Relaxed structures: I4/mmm Nd2O2Te(101) on I4/mmm Dy2O2Te(101)

1 cell of Nd2O2Te(101) on 1 of Dy2O2Te(101), with [010] along [010]; the film is strained by −3.6% and −3.8% in the plane and +1.4% along its normal. The learned potential PET-MAD placed the film on the substrate, for up to three pairs of terminations. DFT then relaxed up to 6 Å on each side of the interface, with the rest of the substrate held and the rest of the film rigid, and the same atoms of each slab alone.

The interface (12 Dy, 10 Nd, 22 O and 11 Te atoms), relaxed in r2SCAN+rVV10:
55
Lattice="3.8985 0 0 -1.9493 6.4844 0 0 0 53.76" pbc="T T F"
Dy 0.001 1.57 6.609
O 1.95 2.534 6.611
Te -0.002 5.728 7.585
O 0 2.271 8.584
Dy 1.949 3.317 8.778
Dy 0 0.646 10.126
O 1.95 1.734 10.398
Te 0 4.688 11.333
O 0 1.153 12.262
Dy 1.949 2.188 12.588
Dy 1.949 6.016 13.795
O 1.949 0.567 14.121
Te 0 3.516 15.051
O 1.949 6.465 15.98
Dy 1.949 1.016 16.307
Dy 1.949 4.844 17.513
O 0 5.879 17.84
Te 0 2.344 18.769
O 1.949 5.293 19.699
Dy 0 6.328 20.025
Dy 1.949 3.672 21.232
O 0 4.707 21.558
Te -0.005 1.167 22.494
O 1.949 4.119 23.414
Dy 0 5.152 23.744
Dy 1.95 2.503 24.953
O 0.001 3.531 25.27
Te 1.953 6.462 26.211
O 1.951 2.975 27.121
Dy 0.001 3.976 27.465
Nd 1.951 1.252 28.74
O 0.002 2.442 29.051
Te 1.951 5.327 30.059
O 1.951 1.77 31.02
Nd 0.002 2.929 31.357
Nd 1.951 0.144 32.713
O 0.002 1.306 33.033
Te 1.951 4.191 34.013
O 1.952 0.628 34.989
Nd 0.001 1.846 35.309
Nd 0.002 5.37 36.628
O 0.002 0.1 36.953
Te 1.951 3.023 37.924
O 0.003 5.945 38.9
Nd 0.001 0.678 39.221
Nd 0.002 4.203 40.54
O 1.951 5.417 40.864
Te 1.951 1.856 41.836
O 0.004 4.743 42.871
Nd 1.95 5.952 43.167
Nd 0.004 3.076 44.579
O 1.954 4.293 44.889
Te 1.953 0.778 45.919
O 0.005 3.835 46.909
Nd 1.954 4.898 47.055

The slab of I4/mmm Dy2O2Te(101) alone (12 Dy, 12 O and 6 Te atoms), relaxed in r2SCAN+rVV10:
30
Lattice="3.8985 0 0 -1.9493 6.4844 0 0 0 34.56" pbc="T T F"
Dy 0.001 1.57 6.975
O 1.95 2.534 6.977
Te -0.002 5.728 7.952
O 0 2.271 8.951
Dy 1.949 3.317 9.144
Dy 0 0.646 10.492
O 1.95 1.734 10.764
Te 0 4.688 11.699
O 0 1.153 12.629
Dy 1.949 2.188 12.955
Dy 1.949 6.016 14.161
O 1.949 0.567 14.488
Te 0 3.516 15.417
O 1.949 6.465 16.347
Dy 1.949 1.016 16.673
Dy 1.949 4.844 17.88
O 0 5.879 18.206
Te 0 2.344 19.135
O 1.949 5.293 20.065
Dy 0 6.328 20.391
Dy 1.949 3.672 21.598
O 0 4.707 21.924
Te -0.002 1.185 22.87
O 1.949 4.129 23.79
Dy 0 5.215 24.062
Dy 1.95 2.55 25.433
O 0 3.598 25.603
Te 0.001 0.131 26.612
O 1.95 3.346 27.561
Dy 0.001 4.314 27.561

The strained slab of I4/mmm Nd2O2Te(101) alone (10 Nd, 10 O and 5 Te atoms), relaxed in r2SCAN+rVV10:
25
Lattice="3.8985 0 0 -1.9493 6.4844 0 0 0 32" pbc="T T F"
Nd 1.953 1.039 7.021
O 0.004 2.127 7.044
Te 1.954 5.242 8.176
O 1.954 1.719 9.107
Nd 0.004 2.891 9.345
Nd 1.954 0.1 10.819
O 0.004 1.301 11.094
Te 1.953 4.167 12.09
O 1.954 0.605 13.066
Nd 0.004 1.822 13.387
Nd 0.004 5.347 14.706
O 0.004 0.076 15.03
Te 1.954 3 16.002
O 0.005 5.922 16.978
Nd 0.004 0.654 17.298
Nd 0.004 4.179 18.617
O 1.954 5.393 18.942
Te 1.953 1.832 19.913
O 0.006 4.72 20.948
Nd 1.953 5.928 21.244
Nd 0.006 3.053 22.657
O 1.957 4.269 22.967
Te 1.956 0.754 23.996
O 0.008 3.811 24.986
Nd 1.956 4.874 25.132
